Relaxed crystal structures

EuPt4Ge12 (Im-3), relaxed in r2SCAN:
{"group": "Im-3", "cell": {"a": 8.66}, "sites": [["Eu", "2a", 0, 0, 0], ["Pt", "8c", 0.25, 0.25, 0.25], ["Ge", "24g", 0, 0.15, 0.3541]]}

NiPtGe2 (Pmn21), relaxed in r2SCAN:
{"group": "Pmn2_1", "cell": {"a": 3.617, "b": 5.518, "c": 6.005}, "sites": [["Ni", "2a", 0, 0.7488, 0.19], ["Pt", "2a", 0, 0.2556, 0.3059], ["Ge", "2a", 0, 0.9411, 0.5841], ["Ge", "2a", 0, 0.4306, 0.9065]]}

MoGeSb (P4/nmm), relaxed in PBEsol:
{"group": "P4/nmm", "origin": 2, "cell": {"a": 3.701, "c": 7.855}, "sites": [["Mo", "2c", 0.25, 0.25, 0.2409], ["Ge", "2a", 0.75, 0.25, 0], ["Sb", "2c", 0.25, 0.25, 0.6202]]}

NbMoGe2Sb2 (Pmma), relaxed in r2SCAN:
{"group": "Pmma", "cell": {"a": 5.265, "b": 5.266, "c": 8.087}, "sites": [["Nb", "2e", 0.25, 0, 0.2466], ["Mo", "2f", 0.25, 0.5, 0.7589], ["Ge", "4g", 0, 0.2509, 0], ["Sb", "2e", 0.25, 0, 0.6176], ["Sb", "2f", 0.25, 0.5, 0.3848]]}

Nb4MoGe5Sb5 (P4/nmm), relaxed in r2SCAN:
{"group": "P4/nmm", "origin": 2, "cell": {"a": 3.733, "c": 40.797}, "sites": [["Nb", "2c", 0.25, 0.25, 0.0496], ["Nb", "2c", 0.25, 0.25, 0.2516], ["Mo", "2c", 0.25, 0.25, 0.4509], ["Nb", "2c", 0.25, 0.25, 0.6456], ["Nb", "2c", 0.25, 0.25, 0.8476], ["Ge", "2a", 0.75, 0.25, 0], ["Ge", "4f", 0.75, 0.25, 0.2019], ["Ge", "4f", 0.75, 0.25, 0.4034], ["Sb", "2c", 0.25, 0.25, 0.1238], ["Sb", "2c", 0.25, 0.25, 0.3258], ["Sb", "2c", 0.25, 0.25, 0.523], ["Sb", "2c", 0.25, 0.25, 0.72], ["Sb", "2c", 0.25, 0.25, 0.9219]]}

HfGeTe (P4/nmm), relaxed in PBEsol:
{"group": "P4/nmm", "origin": 2, "cell": {"a": 3.844, "c": 8.411}, "sites": [["Hf", "2c", 0.25, 0.25, 0.2474], ["Ge", "2a", 0.75, 0.25, 0], ["Te", "2c", 0.25, 0.25, 0.62]]}

ReGeSb (P4/nmm), relaxed in PBEsol:
{"group": "P4/nmm", "origin": 2, "cell": {"a": 3.83, "c": 7.293}, "sites": [["Re", "2c", 0.25, 0.25, 0.2365], ["Ge", "2a", 0.75, 0.25, 0], ["Sb", "2c", 0.25, 0.25, 0.6305]]}

Nb4MoGe5Sb5 (P4/n), relaxed in r2SCAN:
{"group": "P4/n", "origin": 2, "cell": {"a": 8.339, "c": 8.165}, "sites": [["Mo", "2c", 0.25, 0.25, 0.2429], ["Nb", "8g", 0.4513, 0.6497, 0.2459], ["Ge", "2a", 0.25, 0.75, 0], ["Ge", "8g", 0.3493, 0.4494, 0.0008], ["Sb", "2c", 0.25, 0.25, 0.6109], ["Sb", "8g", 0.4516, 0.6515, 0.6152]]}
